Relaxed structures: Zr5Pt3

In Zr5Pt3, a fraction x of the Pt atoms was replaced by Ni. Every composition used one cell of 8 atoms with 3 of these sites, and the atoms and the lattice relaxed.

Zr5NiPt2 (P-4m2), relaxed in PBEsol (VASP):
{"group": "P-4m2", "cell": {"a": 5.281, "c": 5.23}, "sites": [["Ni", "1d", 0, 0, 0.5], ["Pt", "2g", 0, 0.5, 0.7687], ["Zr", "1a", 0, 0, 0], ["Zr", "4k", 0.2492, 0.5, 0.2627]]}

Zr5Ni2Pt (P-4m2), relaxed in PBEsol (VASP):
{"group": "P-4m2", "cell": {"a": 5.207, "c": 5.221}, "sites": [["Ni", "2g", 0, 0.5, 0.7765], ["Pt", "1d", 0, 0, 0.5], ["Zr", "1a", 0, 0, 0], ["Zr", "4k", 0.2481, 0.5, 0.2621]]}

Zr5Ni3 (P-4m2), unstable to distortion according to a learned potential, relaxed in PBEsol (VASP):
{"group": "P-4m2", "cell": {"a": 5.222, "c": 5.075}, "sites": [["Ni", "1d", 0, 0, 0.5], ["Ni", "2g", 0, 0.5, 0.7738], ["Zr", "1a", 0, 0, 0], ["Zr", "4k", 0.2466, 0.5, 0.2626]]}
